Relaxed point defects in MoAlO4 (C2/m)

Each is one defect in a periodic cell, named by the atoms that it adds and removes. Nearby atoms may have rearranged, and its site needn't be the most stable one. Unless it was free, the lattice is the bulk crystal's, which may come from another functional.

One interstitial O atom (Al16Mo16O65, charge -2), loosely relaxed in r2SCAN:
97
Lattice="9.091 5.7114 -0.02 -9.091 5.7114 0.02 -0.3376 5.7114 9.0933" pbc="T T T"
Mo 0.006 1.536 0.015
Mo 0.005 4.17 0.016
Mo -4.545 4.406 0.022
Mo 4.555 4.419 -0.005
Mo -4.536 7.006 0.016
Mo 4.547 7.02 0.001
O 1.617 8.564 0.286
O 8.163 5.749 0.841
O -0.931 5.672 0.859
O -5.447 8.568 0.928
O -1.079 2.855 1.008
O -5.622 5.709 1.034
O 3.467 5.716 1.013
O -1.029 8.568 1.005
O 3.775 8.568 0.99
O 1.332 4.224 1.375
O -3.206 4.321 1.375
O -3.209 7.122 1.37
O 5.886 7.102 1.355
O -7.758 7.201 1.396
O -3.211 10.013 1.37
O 1.131 6.919 1.598
O 1.14 10.212 1.596
Al 2.167 8.569 2.11
Al -2.22 5.711 2.203
Al -6.789 8.568 2.24
Al -2.219 11.423 2.203
Al -2.407 8.568 2.306
Al 6.648 8.568 2.302
Al 2.087 5.661 2.373
Al 2.088 11.475 2.374
O 7.621 7.151 3.146
O -1.469 4.273 3.165
O 3.074 4.288 3.181
O -6.016 7.137 3.201
O 3.077 7.122 3.169
O -1.46 7.156 3.165
O -1.46 9.979 3.165
O 3.078 10.017 3.172
O -3.619 5.722 3.538
O -3.619 11.413 3.538
O -8.188 8.568 3.551
O -3.766 8.568 3.644
O 0.928 8.567 3.556
O 5.32 8.568 3.62
O 0.773 5.69 3.719
O 0.771 11.444 3.716
Mo 4.383 7.012 4.523
Mo 4.385 10.122 4.524
Mo -0.168 4.152 4.558
Mo -4.686 7.011 4.574
Mo -0.155 7.26 4.55
Mo -0.155 9.875 4.55
Mo -4.687 10.124 4.573
Mo -0.167 12.983 4.558
O 3.462 8.567 5.449
O -1.094 5.713 5.464
O -5.627 8.568 5.479
O -1.25 8.568 5.535
O 7.822 8.567 5.51
O -1.094 11.422 5.463
O -5.767 11.421 5.581
O 3.325 11.425 5.561
O -3.387 7.122 5.929
O 1.158 7.169 5.925
O -7.897 10.016 5.872
O -3.388 10.013 5.93
O 1.159 9.965 5.925
O 5.693 10.015 5.899
O -3.399 12.83 5.917
O 1.194 12.829 5.852
Al -2.405 5.696 6.811
Al -7.051 8.567 6.797
Al 2.123 8.567 6.777
Al -2.406 11.438 6.81
Al 1.935 5.715 6.859
Al -2.597 8.567 6.886
Al 1.935 11.42 6.859
Al -2.572 14.279 6.927
O 0.315 14.278 7.526
O 2.902 7.116 7.72
O -1.64 7.18 7.705
O -1.639 9.955 7.703
O 2.901 10.019 7.72
O 7.378 10.005 7.745
O 2.867 12.854 7.735
O -6.225 9.992 7.757
O -1.715 12.841 7.764
O 0.748 8.566 8.083
O -3.833 11.405 8.078
O 5.257 11.442 8.058
O -3.955 8.568 8.188
O 5.109 8.567 8.174
O -8.475 11.415 8.185
O 0.615 11.431 8.165
Mo -0.226 13.038 9.07
Mo -0.225 15.515 9.072

One interstitial O atom (Al16Mo16O65, charge +5, atomic moments summing to 0.9 μB), loosely relaxed in r2SCAN:
97
Lattice="9.091 5.7114 -0.02 -9.091 5.7114 0.02 -0.3376 5.7114 9.0933" pbc="T T T"
Mo -0.004 1.564 0
Mo -0.019 4.102 0.014
Mo -4.513 4.414 0.019
Mo 4.552 4.385 0.007
Mo -4.53 7.037 0.011
Mo 4.565 7.012 0.016
Mo -0.047 10.008 0.047
O 3.598 2.857 0.894
O -0.967 5.79 0.935
O -0.944 8.585 0.943
O 3.65 8.567 0.903
O -0.965 11.362 0.933
O -1.07 2.841 1.01
O -5.584 5.733 1.004
O 3.495 5.695 1.006
O -3.222 4.302 1.405
O 1.279 4.29 1.362
O -7.806 7.143 1.385
O 5.868 7.128 1.38
O 1.319 7.152 1.377
O 1.329 9.992 1.372
O -3.256 7.075 1.535
O -3.263 10.063 1.535
Al -6.802 8.564 2.243
Al 2.3 8.574 2.172
Al -2.352 5.707 2.313
Al 2.163 5.713 2.283
Al -2.465 8.57 2.332
Al 6.645 8.566 2.331
Al -2.332 11.432 2.294
Al 2.183 11.423 2.265
O -1.479 4.27 3.196
O 3.052 4.274 3.194
O -6.042 7.136 3.198
O -1.438 7.117 3.239
O 3.068 7.137 3.184
O 7.613 7.152 3.164
O -1.437 10.001 3.217
O 3.063 10.026 3.169
O -3.708 5.715 3.646
O 0.813 5.653 3.625
O 0.909 8.589 3.56
O 5.279 8.577 3.628
O -3.658 11.422 3.605
O 0.81 11.476 3.608
O -8.303 8.558 3.664
O -3.766 8.552 3.708
Mo 4.372 10.003 4.532
Mo -0.089 12.809 4.493
Mo -0.159 4.397 4.57
Mo 4.349 6.981 4.557
Mo -4.717 7.109 4.577
Mo -0.143 7.341 4.564
Mo -0.162 9.858 4.578
Mo -4.725 10.127 4.584
O 8.033 8.575 5.378
O -1.096 5.661 5.497
O -5.631 8.547 5.494
O 3.444 8.576 5.488
O 3.391 11.422 5.516
O -1.079 11.493 5.467
O -1.208 8.587 5.599
O -5.778 11.417 5.607
O 5.77 10.024 5.827
O -3.329 12.85 5.832
O -3.377 7.117 5.945
O 1.124 7.102 5.906
O -3.389 10.009 5.936
O 1.155 10.026 5.895
O 1.169 12.874 5.935
O -7.943 9.948 5.964
Al 6.661 8.574 6.635
Al -2.501 5.701 6.814
Al -6.995 8.562 6.842
Al 2.133 8.574 6.834
Al -2.467 11.442 6.779
Al 2.022 11.443 6.837
Al -2.652 8.564 6.898
Al -7.135 11.399 6.927
O 4.827 8.569 7.643
O 7.447 9.951 7.664
O 2.891 12.849 7.74
O -1.634 12.905 7.679
O -1.643 7.124 7.756
O 2.799 7.08 7.764
O -6.215 9.987 7.774
O -1.627 10.029 7.754
O 2.806 10.067 7.759
O 0.688 8.558 8.07
O 5.272 11.397 8.087
O -3.81 11.451 8.078
O -3.936 8.572 8.221
O -8.531 11.363 8.211
O 0.596 11.477 8.163
O 0.583 14.273 8.242
O -3.503 14.277 8.862
Mo -0.325 12.758 9.077

One interstitial O atom (Al16Mo16O65, charge -1, atomic moments summing to 0.9 μB), loosely relaxed in r2SCAN:
97
Lattice="9.091 5.7114 -0.02 -9.091 5.7114 0.02 -0.3376 5.7114 9.0933" pbc="T T T"
Mo -0.003 1.559 0.023
Mo -0.003 4.151 0.023
Mo -4.547 4.407 0.022
Mo 4.553 4.417 -0.005
Mo -4.538 7.008 0.015
Mo 4.544 7.017 0.002
O 1.555 8.566 0.317
O 8.166 5.744 0.842
O -0.926 5.678 0.862
O -5.45 8.568 0.923
O -0.997 8.568 0.934
O -1.086 2.856 1.015
O -5.622 5.711 1.036
O 3.469 5.713 1.016
O 3.749 8.567 0.985
O 1.326 4.227 1.37
O -3.21 4.319 1.373
O -3.201 7.124 1.36
O 5.882 7.104 1.353
O -7.765 7.196 1.391
O -3.202 10.011 1.36
O 1.141 6.898 1.585
O 1.144 10.235 1.584
Al 2.196 8.568 2.139
Al -2.229 5.715 2.209
Al -6.784 8.567 2.241
Al -2.229 11.42 2.209
Al -2.398 8.567 2.288
Al 6.633 8.567 2.309
Al 2.101 5.653 2.391
Al 2.101 11.483 2.39
O -1.45 7.163 3.149
O 7.619 7.151 3.143
O -1.449 9.972 3.149
O -1.471 4.273 3.162
O 3.077 4.281 3.182
O -6.013 7.143 3.202
O 3.074 7.118 3.172
O 3.074 10.018 3.173
O -3.615 5.722 3.537
O -8.193 8.567 3.548
O 0.92 8.567 3.543
O -3.616 11.412 3.537
O -3.757 8.568 3.638
O 5.316 8.568 3.624
O 0.774 5.686 3.721
O 0.773 11.448 3.72
Mo 4.39 7.012 4.531
Mo -0.156 7.261 4.55
Mo 4.39 10.123 4.53
Mo -0.176 4.15 4.553
Mo -4.677 7.014 4.571
Mo -0.156 9.874 4.55
Mo -4.677 10.12 4.57
Mo -0.175 12.984 4.553
O 3.465 8.567 5.449
O -1.095 5.716 5.458
O -5.622 8.567 5.479
O -1.247 8.567 5.538
O 7.818 8.567 5.512
O -1.095 11.418 5.458
O -5.763 11.415 5.579
O 3.328 11.432 5.559
O -3.382 7.123 5.931
O 1.157 7.167 5.925
O -7.908 10.005 5.886
O -3.383 10.011 5.932
O 1.157 9.967 5.925
O 5.697 10.015 5.903
O -3.394 12.831 5.922
O 1.182 12.84 5.867
Al -2.412 5.7 6.805
Al 1.952 5.712 6.843
Al -7.045 8.567 6.781
Al 2.127 8.567 6.774
Al -2.412 11.435 6.805
Al 1.952 11.423 6.843
Al -2.601 8.567 6.884
Al -2.568 14.279 6.936
O 0.262 14.28 7.563
O 2.895 7.112 7.719
O -1.632 7.175 7.712
O -1.631 9.96 7.711
O 2.894 10.023 7.72
O 2.849 12.865 7.743
O -6.243 9.982 7.764
O 7.384 10.02 7.754
O -1.708 12.827 7.774
O 0.742 8.567 8.089
O -3.841 11.401 8.074
O 5.25 11.445 8.053
O -3.956 8.568 8.192
O 5.109 8.568 8.172
O -8.473 11.409 8.189
O 0.618 11.438 8.168
Mo -0.196 12.959 9.067
Mo -0.195 15.595 9.067

Al in place of one Mo atom (Al17Mo15O64, charge +1), loosely relaxed in r2SCAN:
96
Lattice="9.091 5.7114 -0.02 -9.091 5.7114 0.02 -0.3376 5.7114 9.0933" pbc="T T T"
Al 0.002 4.381 0.002
Mo -4.561 7.207 0.037
Mo 0.001 7.218 0.003
Mo -0.004 9.823 0.001
O -0.954 2.792 0.907
O -5.465 5.708 0.898
O -0.907 5.732 0.903
O 8.16 5.712 0.876
O 3.622 8.619 0.922
O 3.487 5.725 1.004
O -5.482 8.517 0.954
O -1.08 8.554 1.019
O 1.305 4.265 1.344
O 5.863 7.159 1.313
O -3.258 9.977 1.349
O -3.192 4.284 1.354
O -7.738 7.109 1.392
O -3.23 7.119 1.378
O 1.338 7.197 1.376
O 1.333 9.994 1.353
Al 2.172 2.897 2.207
Al -2.232 5.705 2.204
Al -2.237 11.425 2.24
Al 2.016 5.671 2.286
Al 2.255 8.565 2.259
Al 6.687 8.572 2.299
Al 2.092 11.428 2.328
Al -2.438 8.558 2.356
O -1.454 4.25 3.144
O 7.621 7.166 3.129
O 3.072 10.034 3.144
O 3.063 4.31 3.163
O -6.016 7.119 3.177
O 3.07 7.117 3.163
O -1.48 7.158 3.177
O -1.483 9.976 3.167
O -3.628 5.696 3.546
O 5.451 5.707 3.493
O -8.181 8.556 3.576
O -3.786 8.563 3.648
O 0.919 8.576 3.551
O 5.317 8.567 3.624
O 0.748 5.72 3.655
O 0.758 11.416 3.654
Mo -0.167 4.156 4.544
Mo 4.376 6.991 4.53
Mo -0.167 7.266 4.539
Mo -0.168 9.87 4.547
Mo 4.38 10.107 4.541
Mo -4.713 6.998 4.562
Mo -4.716 10.111 4.551
Mo -0.166 12.974 4.55
O -1.092 5.703 5.433
O -1.08 11.43 5.439
O 3.296 5.708 5.549
O -5.643 8.566 5.465
O -1.243 8.568 5.537
O 3.444 8.565 5.452
O 7.839 8.563 5.519
O 3.303 11.406 5.581
O -3.403 7.138 5.929
O 1.127 7.161 5.941
O -7.952 9.98 5.94
O -3.407 10.038 5.938
O 5.694 10.011 5.92
O -3.41 12.8 5.942
O 1.15 12.872 5.92
O 1.131 9.957 5.953
Al -2.406 5.715 6.746
Al 6.503 8.548 6.81
Al -6.992 8.575 6.76
Al 2.072 8.555 6.767
Al -2.372 11.386 6.812
Al 1.921 5.712 6.865
Al -2.513 8.616 6.884
Al 1.875 11.418 6.87
O -1.677 7.125 7.707
O 2.866 7.126 7.737
O -6.206 10.013 7.74
O 7.434 9.973 7.707
O -1.684 12.886 7.724
O 2.92 12.866 7.74
O -1.655 9.993 7.757
O 2.886 9.96 7.767
O 5.262 11.419 8.064
O 0.738 14.266 8.075
O 0.566 5.717 8.193
O 0.619 8.516 8.185
O -3.949 8.613 8.168
O -3.966 11.425 8.232
O 0.595 11.441 8.196
O -3.957 14.228 8.174
Mo -0.333 7.255 9.084
Mo -4.859 9.946 9.08
Mo 4.206 10.177 9.081
Mo 4.204 12.683 9.081

Al in place of one Mo atom (Al17Mo15O64, charge +3), loosely relaxed in r2SCAN:
96
Lattice="9.091 5.7114 -0.02 -9.091 5.7114 0.02 -0.3376 5.7114 9.0933" pbc="T T T"
Mo 4.531 6.979 0.001
Mo 0.005 7.197 0
Mo -0.002 9.804 0.001
Mo -4.618 7.191 0.085
O -0.934 2.805 0.886
O -5.469 5.719 0.911
O -0.892 5.724 0.89
O 8.151 5.716 0.888
O 3.632 8.629 0.921
O 3.498 5.721 1.01
O -5.5 8.527 0.952
O -1.071 8.547 1.016
O 1.305 4.266 1.343
O 5.874 7.145 1.314
O -3.183 4.305 1.355
O -7.743 7.107 1.396
O -3.236 7.118 1.395
O 1.35 7.189 1.377
O -3.269 9.982 1.372
O 1.337 10.005 1.356
Al -2.277 2.868 2.199
Al 2.136 2.898 2.209
Al -2.211 5.713 2.183
Al 2.237 8.57 2.205
Al 2.011 5.66 2.277
Al -2.413 8.557 2.33
Al -2.268 11.419 2.262
Al 2.087 11.44 2.338
O -1.456 4.272 3.139
O 7.609 7.153 3.129
O 3.057 4.282 3.167
O 3.097 7.113 3.195
O -6.024 7.151 3.183
O -1.494 7.152 3.184
O -1.502 9.977 3.177
O 3.102 10.041 3.175
O 0.94 8.578 3.546
O 5.426 8.571 3.518
O -3.724 5.761 3.636
O -8.214 8.558 3.577
O -3.734 11.365 3.61
O 0.755 5.721 3.656
O -3.801 8.563 3.663
O 0.762 11.417 3.658
Mo -4.697 7.026 4.548
Mo -0.151 7.26 4.528
Mo 4.381 7.278 4.532
Mo 4.372 9.837 4.545
Mo -0.155 9.875 4.536
Mo -0.183 4.161 4.555
Mo -4.731 10.087 4.565
Mo -0.18 12.974 4.558
O -1.1 5.703 5.432
O -1.083 11.431 5.432
O -5.627 8.578 5.452
O -1.211 8.567 5.533
O 7.817 8.566 5.526
O -5.705 11.366 5.484
O 3.398 11.475 5.483
O 3.332 8.568 5.56
O 1.132 7.147 5.942
O -3.399 7.169 5.927
O -7.933 9.984 5.927
O -3.399 10.011 5.934
O 5.663 10.015 5.889
O -3.44 12.792 5.916
O 1.168 12.872 5.912
O 1.137 9.977 5.954
Al -2.409 5.728 6.747
Al -7.017 8.577 6.783
Al -2.356 11.375 6.806
Al 1.934 5.709 6.854
Al -2.474 8.612 6.879
Al 1.94 8.56 6.893
Al 1.878 11.427 6.873
Al -2.572 14.259 6.888
O -1.673 7.122 7.708
O 2.857 7.116 7.733
O -6.192 10.016 7.721
O -1.65 9.993 7.748
O 7.425 9.983 7.712
O -1.692 12.875 7.72
O 2.931 12.866 7.721
O 2.87 9.984 7.77
O 5.253 11.418 8.058
O 0.733 14.26 8.076
O 0.572 5.719 8.185
O 0.594 8.523 8.207
O -3.927 8.603 8.171
O -3.969 11.418 8.224
O 0.59 11.439 8.196
O -3.97 14.224 8.179
Mo -4.805 9.947 9.032
Mo -0.339 7.19 9.09
Al -0.329 10.065 9.087
Mo 4.216 10.161 9.069

Al in place of one Mo atom (Al17Mo15O64, charge -1), loosely relaxed in r2SCAN:
96
Lattice="9.091 5.7114 -0.02 -9.091 5.7114 0.02 -0.3376 5.7114 9.0933" pbc="T T T"
Mo -0.001 1.539 0.002
Mo 4.54 4.411 -0.008
Mo -4.546 7.011 0.019
O -0.963 2.798 0.902
O -0.912 5.726 0.902
O -5.454 8.565 0.921
O 3.638 8.569 0.902
O -0.912 11.427 0.899
O -5.605 5.702 1.036
O 3.485 5.724 1.005
O -1.08 8.553 1.011
O 1.295 4.267 1.346
O 5.888 7.122 1.339
O -3.195 4.29 1.355
O -7.76 7.122 1.405
O -3.229 7.115 1.379
O 1.326 7.194 1.378
O -3.226 10.019 1.373
O 1.311 9.978 1.366
Al 2.226 2.901 2.156
Al -2.231 5.706 2.207
Al 2.297 8.556 2.219
Al -2.258 11.424 2.229
Al 2.042 5.671 2.266
Al -2.458 8.567 2.327
Al 6.668 8.563 2.275
Al 2.092 11.428 2.326
O -1.458 4.245 3.142
O 7.627 7.166 3.133
O 3.066 4.309 3.17
O -6.022 7.133 3.19
O 3.066 7.11 3.171
O -1.48 7.161 3.174
O -1.476 9.976 3.17
O 3.06 10.014 3.165
O -3.628 5.697 3.54
O 0.919 8.568 3.549
O -3.631 11.421 3.541
O 0.753 5.72 3.649
O -8.174 8.563 3.57
O -3.785 8.566 3.642
O 5.309 8.568 3.615
O 0.762 11.415 3.656
Mo -0.166 4.154 4.544
Mo 4.376 6.999 4.538
Mo -0.17 7.269 4.542
Mo -0.17 9.863 4.55
Mo 4.377 10.113 4.537
Mo -4.713 7.004 4.556
Mo -4.714 10.116 4.556
Mo -0.165 12.981 4.55
O -1.099 5.704 5.437
O -1.088 11.43 5.441
O -5.641 8.566 5.471
O -1.253 8.563 5.542
O 3.445 8.568 5.458
O 7.836 8.57 5.522
O 3.294 5.71 5.553
O 3.291 11.409 5.554
O -3.405 7.133 5.922
O 1.126 7.165 5.941
O -7.95 9.976 5.941
O -3.402 10.021 5.923
O 1.123 9.956 5.95
O 5.693 10.013 5.909
O -3.401 12.821 5.921
O 1.145 12.873 5.918
Al -2.429 5.717 6.766
Al -6.969 8.568 6.785
Al 2.083 8.563 6.801
Al -2.374 11.382 6.827
Al 1.921 5.713 6.865
Al -2.562 8.613 6.936
Al 6.459 8.556 6.854
Al 1.896 11.419 6.886
O -1.666 7.122 7.707
O 2.867 7.123 7.734
O -6.201 10.019 7.74
O -1.63 9.978 7.747
O 2.859 10.002 7.738
O 7.444 9.979 7.707
O 2.895 12.828 7.714
O -1.661 12.906 7.713
O -3.819 11.434 8.086
O 5.268 11.414 8.058
O 0.745 14.266 8.08
O 0.576 5.715 8.193
O 0.625 8.512 8.191
O -3.971 8.566 8.191
O 5.117 8.567 8.17
O 0.58 11.44 8.191
Mo -4.876 10.124 9.1
Al -0.333 10.089 9.09
Mo 4.209 12.725 9.074
Mo -0.337 12.923 9.091
Mo -0.336 15.534 9.092

Al in place of one Mo atom (Al17Mo15O64, charge +4, atomic moments summing to 0.9 μB), loosely relaxed in r2SCAN:
96
Lattice="9.091 5.7114 -0.02 -9.091 5.7114 0.02 -0.3376 5.7114 9.0933" pbc="T T T"
Mo 4.528 6.979 0.008
Mo 0.004 7.091 0.001
Mo -4.633 7.194 0.095
O -0.94 2.81 0.891
O -5.46 5.731 0.913
O -0.897 5.718 0.896
O 3.637 8.628 0.92
O -0.932 11.417 0.902
O 3.5 5.717 1.011
O -5.506 8.531 0.955
O -1.008 8.58 0.961
O 1.297 4.27 1.34
O 5.878 7.141 1.313
O -3.185 4.306 1.358
O -7.755 7.1 1.387
O -3.217 7.126 1.38
O 1.342 7.189 1.366
O -3.257 9.978 1.364
O 1.346 10.01 1.361
Al -2.294 2.867 2.215
Al 2.136 2.901 2.219
Al -2.261 5.712 2.228
Al 2.244 8.574 2.202
Al 2.025 5.656 2.291
Al -2.397 8.558 2.313
Al -2.286 11.418 2.279
Al 2.094 11.441 2.35
O -1.46 4.274 3.139
O 7.611 7.151 3.125
O 3.055 4.28 3.168
O 3.095 7.111 3.192
O -6.027 7.155 3.181
O -1.484 7.158 3.165
O -1.494 9.972 3.165
O 3.107 10.047 3.177
O 0.945 8.576 3.544
O 5.424 8.565 3.521
O -3.722 5.767 3.632
O -8.221 8.557 3.578
O -3.735 11.36 3.612
O 0.757 5.719 3.657
O -3.8 8.562 3.659
O 0.765 11.421 3.665
Mo -4.695 7.035 4.545
Mo -0.146 7.262 4.526
Mo 4.382 7.27 4.532
Mo 4.373 9.829 4.543
Mo -0.152 9.871 4.533
Mo -0.186 4.163 4.559
Mo -4.732 10.078 4.568
Mo -0.185 12.971 4.561
O -1.103 5.709 5.425
O -1.086 11.427 5.432
O -5.628 8.577 5.455
O -1.206 8.565 5.534
O 7.814 8.564 5.526
O -5.705 11.362 5.486
O 3.399 11.48 5.481
O 3.334 8.564 5.557
O 1.131 7.146 5.946
O -3.395 7.172 5.927
O -7.94 9.98 5.939
O -3.398 10.007 5.935
O 5.661 10.021 5.883
O -3.437 12.79 5.92
O 1.157 12.876 5.933
O 1.14 9.979 5.953
Al -2.419 5.729 6.735
Al 1.953 5.708 6.838
Al -7.032 8.576 6.8
Al -2.366 11.371 6.795
Al 1.924 11.425 6.833
Al -2.473 8.613 6.87
Al 1.955 8.561 6.878
Al -2.578 14.26 6.89
O -1.661 7.114 7.716
O 2.854 7.115 7.734
O -6.205 10.01 7.732
O 7.416 9.986 7.705
O -1.684 12.875 7.731
O 2.913 12.87 7.731
O -1.643 9.995 7.755
O 2.869 9.989 7.766
O 5.247 11.423 8.054
O 0.67 14.289 8.13
O 0.565 5.707 8.19
O 0.6 8.528 8.203
O -3.92 8.598 8.167
O -3.973 11.409 8.22
O 0.591 11.433 8.194
O -3.975 14.225 8.176
Mo -4.792 9.942 9.019
Mo -0.34 7.228 9.091
Al -0.331 10.023 9.088
Mo 4.221 10.159 9.064
Mo -0.34 15.608 9.092

Al in place of one O atom (Al17Mo16O63, charge +3), loosely relaxed in r2SCAN:
96
Lattice="9.091 5.7114 -0.02 -9.091 5.7114 0.02 -0.3376 5.7114 9.0933" pbc="T T T"
Mo -0.012 1.561 0.015
Mo 0.032 4.148 0.012
Mo 0.032 7.272 0.012
Mo -0.012 9.861 0.015
O 3.63 8.607 0.833
O -0.87 5.71 0.891
O -5.462 8.527 0.852
O -0.922 11.422 0.928
O -1.104 2.871 0.999
O 3.48 5.712 0.987
O -1.103 8.549 0.999
O 1.337 4.238 1.38
O -7.74 7.116 1.389
O 5.832 7.141 1.371
O 1.337 7.184 1.38
O -3.261 9.988 1.39
O 1.353 10.018 1.368
O -3.345 4.424 1.506
O -3.345 6.996 1.504
Al -4.613 5.708 2.161
Al -2.078 5.71 2.212
Al -6.764 8.532 2.215
Al 2.327 8.601 2.196
Al -2.265 11.422 2.228
Al 2.102 5.711 2.311
Al -2.503 8.535 2.326
Al 6.587 8.597 2.305
Al 1.852 11.422 2.429
O -5.859 6.939 2.978
O 3.231 10.192 2.961
O -1.457 4.25 3.146
O -1.458 7.171 3.147
O 3.091 4.262 3.159
O 3.092 7.16 3.159
O 7.582 7.175 3.156
O -1.509 9.958 3.175
O 0.77 5.711 3.622
O -8.144 8.513 3.575
O 0.947 8.62 3.555
O -3.641 11.421 3.552
O -3.597 5.71 3.653
O -3.811 8.53 3.702
O 5.281 8.602 3.683
O 0.679 11.422 3.709
Mo -0.157 4.15 4.513
Mo 4.376 6.992 4.537
Mo -0.157 7.271 4.513
Mo -0.226 9.853 4.557
Mo -4.715 10.139 4.557
Mo -0.226 12.992 4.556
Mo -4.668 7.054 4.741
Mo 4.423 10.077 4.722
O -1.075 5.71 5.439
O 3.398 8.608 5.434
O -1.152 11.422 5.436
O 3.278 5.71 5.53
O -5.694 8.522 5.453
O -1.269 8.532 5.542
O 7.822 8.601 5.523
O 3.23 11.421 5.539
O 1.13 7.181 5.894
O -7.96 9.951 5.914
O -3.431 9.981 5.935
O 1.081 9.988 5.943
O -3.429 12.862 5.933
O 1.079 12.854 5.943
O -3.381 7.088 5.997
O 5.71 10.045 5.978
Al 2.034 8.602 6.741
Al -2.33 5.711 6.83
Al 1.806 5.711 6.794
Al -7.057 8.528 6.76
Al -2.406 11.422 6.786
Al -2.552 8.605 6.909
Al 1.881 11.422 6.871
Al -2.552 14.238 6.909
O 2.801 7.077 7.686
O -1.636 7.172 7.735
O -1.6 9.992 7.711
O 2.922 9.986 7.698
O 7.453 9.961 7.716
O -6.291 10.052 7.705
O -1.6 12.852 7.711
O 2.921 12.856 7.697
O 0.746 8.548 8.102
O -3.784 11.424 8.064
O 5.309 11.423 8.091
O 0.746 14.296 8.101
O 0.536 5.71 8.168
O -3.868 8.614 8.224
O 0.628 11.422 8.228
O -3.869 14.229 8.222
Mo -4.955 10.099 8.913
Mo -4.956 12.751 8.918
Mo 4.216 10.133 9.076
Mo 4.216 12.719 9.076

Al in place of one O atom (Al17Mo16O63, charge +5), loosely relaxed in r2SCAN:
96
Lattice="9.091 5.7114 -0.02 -9.091 5.7114 0.02 -0.3376 5.7114 9.0933" pbc="T T T"
Mo -0.004 4.153 0.021
Mo 4.509 4.439 0.006
Mo 4.511 6.977 0.003
Mo -0.004 7.272 0.022
O -5.417 5.709 0.826
O -0.893 5.712 0.934
O 8.146 5.711 0.856
O -1.054 2.83 1.027
O 3.459 5.71 1.017
O -5.491 8.457 0.977
O -1.055 8.593 1.027
O 3.595 8.675 0.961
O -3.202 4.308 1.291
O -7.734 7.127 1.349
O -3.201 7.115 1.293
O 5.816 7.172 1.318
O -3.275 9.962 1.339
O 1.356 10.007 1.331
O 1.321 4.238 1.374
O 1.32 7.185 1.377
Al -6.766 5.712 1.948
Al 6.779 5.711 2.11
Al -2.26 5.712 2.183
Al 2.039 5.711 2.337
Al -6.904 8.527 2.327
Al -2.454 8.516 2.279
Al 2.182 8.607 2.313
Al 6.638 8.618 2.259
O 7.569 7.102 3.108
O -1.523 10.032 3.128
O -1.52 4.257 3.189
O 3.039 4.261 3.178
O -1.52 7.166 3.19
O 3.039 7.162 3.178
O -6.244 6.938 3.313
O 2.846 10.193 3.294
O -3.673 5.711 3.456
O 5.413 5.712 3.474
O 0.81 8.608 3.544
O 0.724 5.712 3.631
O -8.278 8.526 3.562
O -3.81 8.519 3.591
O 5.281 8.616 3.57
Mo -0.182 4.164 4.54
Mo 4.358 6.999 4.52
Mo -0.185 7.26 4.543
Mo -0.373 9.888 4.513
Mo -4.732 10.136 4.539
Al 1.916 11.42 4.499
Mo -0.368 12.957 4.51
Mo -4.568 7.046 4.599
Mo 4.524 10.089 4.58
O -5.606 8.53 5.435
O 3.485 8.603 5.415
O -1.084 5.711 5.46
O 3.302 5.712 5.534
O -1.182 11.423 5.484
O -1.217 8.555 5.626
O 3.368 11.423 5.595
O -1.214 14.29 5.623
O 1.248 10.114 5.793
O 1.247 12.731 5.794
O -3.355 7.084 5.943
O 1.158 7.18 5.873
O -7.932 9.954 5.893
O -3.418 9.989 5.911
O 5.737 10.048 5.924
O -3.415 12.855 5.909
Al -7.009 8.547 6.704
Al 2.081 8.587 6.684
Al -2.343 5.711 6.815
Al 1.906 5.712 6.844
Al -2.499 11.423 6.836
Al -2.553 8.597 6.879
Al -2.55 14.249 6.876
Al 1.894 11.423 7.039
O 2.886 7.144 7.686
O -1.676 7.166 7.741
O -6.204 9.994 7.706
O 7.417 9.968 7.72
O -1.711 10.003 7.773
O 2.878 9.97 7.76
O -1.71 12.844 7.772
O 2.879 12.876 7.76
O 0.697 8.593 8.022
O 0.7 14.254 8.024
O -3.957 8.568 8.126
O 5.136 8.567 8.104
O 5.233 11.42 8.093
O 0.577 5.711 8.159
O -3.984 11.425 8.163
O 0.568 11.424 8.23
Mo -4.873 9.891 9.038
Mo -4.861 12.946 9.026
Mo -0.336 7.269 9.068
Mo -0.336 15.577 9.069
